Relaxed surfaces of Co2Zr25Br48 (R3m)

Miller indices refer to the conventional cell with roughly a = 17.7 Å, c = 20.6 Å. A slab's termination, or an adsorbate's site, needn't be the most stable one. Unless it was free, the lattice is the bulk crystal's, which may come from another functional.

A (0001) slab with H added as an adsorbate (48 Br, 2 Co, 1 H and 25 Zr atoms, net moment 1 μB), relaxed in RPBE with the first 50 atoms held:
76
Lattice="17.674 0 0 8.837 15.3061 0 0 0 18.7104" pbc="T T F"
Br 7.071 -0.001 6.235
Br 10.603 -0.001 6.235
Br 5.295 3.057 6.243
Br 8.837 3.062 6.241
Br 12.379 3.057 6.243
Br 15.927 3.064 6.238
Br 19.421 3.064 6.238
Br 3.535 6.124 6.235
Br 7.07 6.122 6.241
Br 10.604 6.122 6.241
Br 14.139 6.124 6.235
Br 17.674 6.14 6.229
Br 5.301 9.183 6.235
Br 8.837 9.192 6.243
Br 12.373 9.183 6.235
Br 15.906 9.184 6.24
Br 19.441 9.184 6.24
Br 14.154 12.236 6.229
Br 17.674 12.245 6.24
Br 21.194 12.236 6.229
Br 10.618 12.261 6.238
Br 24.73 12.261 6.238
Br 12.364 15.286 6.238
Br 22.984 15.286 6.238
Co 0 0 6.479
Zr 1.639 0.946 8.105
Zr 16.035 0.946 8.105
Zr 5.307 1.017 8.105
Zr 8.837 1.015 8.105
Zr 12.367 1.017 8.105
Zr 3.534 4.088 8.105
Zr 7.065 4.079 8.106
Zr 10.609 4.079 8.106
Zr 14.14 4.088 8.105
Zr 17.674 4.122 8.105
Zr 5.298 7.145 8.105
Zr 8.837 7.148 8.106
Zr 12.376 7.145 8.105
Zr 15.908 7.142 8.105
Zr 19.44 7.142 8.105
Zr 7.064 10.201 8.105
Zr 10.61 10.201 8.105
Zr 14.139 10.206 8.105
Zr 17.674 10.204 8.105
Zr 21.209 10.206 8.105
Zr 12.407 13.245 8.105
Zr 22.941 13.245 8.105
Zr 15.905 13.265 8.105
Zr 19.443 13.265 8.105
Zr 8.837 13.413 8.105
Co 0.004 0.007 9.626
Br 7.071 0 9.974
Br 10.603 -0.001 9.974
Br 5.294 3.057 9.965
Br 8.837 3.062 9.965
Br 12.38 3.056 9.965
Br 15.923 3.063 9.962
Br 19.425 3.062 9.961
Br 3.536 6.124 9.974
Br 7.07 6.122 9.966
Br 10.604 6.122 9.966
Br 14.139 6.124 9.974
Br 17.674 6.139 9.983
Br 5.301 9.183 9.974
Br 8.837 9.194 9.965
Br 12.373 9.183 9.974
Br 15.907 9.184 9.968
Br 19.441 9.184 9.967
Br 14.153 12.237 9.983
Br 17.674 12.245 9.967
Br 21.195 12.237 9.983
Br 10.612 12.26 9.962
Br 24.737 12.26 9.962
Br 12.364 15.294 9.962
Br 22.985 15.294 9.962
H 17.684 0.024 11.147

A (0001) slab with H added as an adsorbate (48 Br, 2 Co, 1 H and 25 Zr atoms, net moment 1 μB), relaxed in RPBE with the first 50 atoms held:
76
Lattice="17.674 0 0 8.837 15.3061 0 0 0 18.7104" pbc="T T F"
Br 7.071 -0.001 6.235
Br 10.603 -0.001 6.235
Br 5.295 3.057 6.243
Br 8.837 3.062 6.241
Br 12.379 3.057 6.243
Br 15.927 3.064 6.238
Br 19.421 3.064 6.238
Br 3.535 6.124 6.235
Br 7.07 6.122 6.241
Br 10.604 6.122 6.241
Br 14.139 6.124 6.235
Br 17.674 6.14 6.229
Br 5.301 9.183 6.235
Br 8.837 9.192 6.243
Br 12.373 9.183 6.235
Br 15.906 9.184 6.24
Br 19.441 9.184 6.24
Br 14.154 12.236 6.229
Br 17.674 12.245 6.24
Br 21.194 12.236 6.229
Br 10.618 12.261 6.238
Br 24.73 12.261 6.238
Br 12.364 15.286 6.238
Br 22.984 15.286 6.238
Co 0 0 6.479
Zr 1.639 0.946 8.105
Zr 16.035 0.946 8.105
Zr 5.307 1.017 8.105
Zr 8.837 1.015 8.105
Zr 12.367 1.017 8.105
Zr 3.534 4.088 8.105
Zr 7.065 4.079 8.106
Zr 10.609 4.079 8.106
Zr 14.14 4.088 8.105
Zr 17.674 4.122 8.105
Zr 5.298 7.145 8.105
Zr 8.837 7.148 8.106
Zr 12.376 7.145 8.105
Zr 15.908 7.142 8.105
Zr 19.44 7.142 8.105
Zr 7.064 10.201 8.105
Zr 10.61 10.201 8.105
Zr 14.139 10.206 8.105
Zr 17.674 10.204 8.105
Zr 21.209 10.206 8.105
Zr 12.407 13.245 8.105
Zr 22.941 13.245 8.105
Zr 15.905 13.265 8.105
Zr 19.443 13.265 8.105
Zr 8.837 13.413 8.105
H 3.554 2.052 8.132
Co 0.014 0.007 9.73
Br 7.069 0.002 9.965
Br 10.6 -0.001 9.975
Br 5.328 3.076 10.004
Br 8.838 3.062 9.964
Br 12.378 3.057 9.964
Br 15.924 3.069 9.966
Br 19.416 3.099 10.018
Br 3.536 6.121 9.965
Br 7.071 6.123 9.964
Br 10.604 6.122 9.968
Br 14.139 6.126 9.975
Br 17.674 6.143 9.979
Br 5.3 9.18 9.975
Br 8.836 9.191 9.964
Br 12.374 9.182 9.975
Br 15.907 9.184 9.967
Br 19.44 9.182 9.968
Br 14.157 12.234 9.98
Br 17.672 12.245 9.968
Br 21.191 12.235 9.987
Br 10.62 12.257 9.966
Br 24.736 12.261 9.975
Br 12.393 15.265 10.018
Br 22.986 15.292 9.975

A (0001) slab (48 Br, 2 Co and 25 Zr atoms), relaxed in RPBE with the first 50 atoms held:
75
Lattice="17.674 0 0 8.837 15.3061 0 0 0 18.7104" pbc="T T F"
Br 7.071 -0.001 6.235
Br 10.603 -0.001 6.235
Br 5.295 3.057 6.243
Br 8.837 3.062 6.241
Br 12.379 3.057 6.243
Br 15.927 3.064 6.238
Br 19.421 3.064 6.238
Br 3.535 6.124 6.235
Br 7.07 6.122 6.241
Br 10.604 6.122 6.241
Br 14.139 6.124 6.235
Br 17.674 6.14 6.229
Br 5.301 9.183 6.235
Br 8.837 9.192 6.243
Br 12.373 9.183 6.235
Br 15.906 9.184 6.24
Br 19.441 9.184 6.24
Br 14.154 12.236 6.229
Br 17.674 12.245 6.24
Br 21.194 12.236 6.229
Br 10.618 12.261 6.238
Br 24.73 12.261 6.238
Br 12.364 15.286 6.238
Br 22.984 15.286 6.238
Co 0 0 6.479
Zr 1.639 0.946 8.105
Zr 16.035 0.946 8.105
Zr 5.307 1.017 8.105
Zr 8.837 1.015 8.105
Zr 12.367 1.017 8.105
Zr 3.534 4.088 8.105
Zr 7.065 4.079 8.106
Zr 10.609 4.079 8.106
Zr 14.14 4.088 8.105
Zr 17.674 4.122 8.105
Zr 5.298 7.145 8.105
Zr 8.837 7.148 8.106
Zr 12.376 7.145 8.105
Zr 15.908 7.142 8.105
Zr 19.44 7.142 8.105
Zr 7.064 10.201 8.105
Zr 10.61 10.201 8.105
Zr 14.139 10.206 8.105
Zr 17.674 10.204 8.105
Zr 21.209 10.206 8.105
Zr 12.407 13.245 8.105
Zr 22.941 13.245 8.105
Zr 15.905 13.265 8.105
Zr 19.443 13.265 8.105
Zr 8.837 13.413 8.105
Co 0 0.003 9.726
Br 7.071 -0.001 9.975
Br 10.603 -0.001 9.975
Br 5.294 3.057 9.965
Br 8.837 3.062 9.966
Br 12.38 3.057 9.965
Br 15.927 3.065 9.97
Br 19.421 3.065 9.97
Br 3.535 6.124 9.975
Br 7.07 6.122 9.966
Br 10.604 6.122 9.966
Br 14.139 6.124 9.975
Br 17.674 6.14 9.979
Br 5.3 9.183 9.975
Br 8.837 9.193 9.965
Br 12.374 9.183 9.975
Br 15.907 9.184 9.967
Br 19.441 9.184 9.967
Br 14.154 12.236 9.979
Br 17.674 12.244 9.967
Br 21.194 12.236 9.979
Br 10.617 12.261 9.97
Br 24.73 12.261 9.97
Br 12.364 15.287 9.97
Br 22.983 15.287 9.97
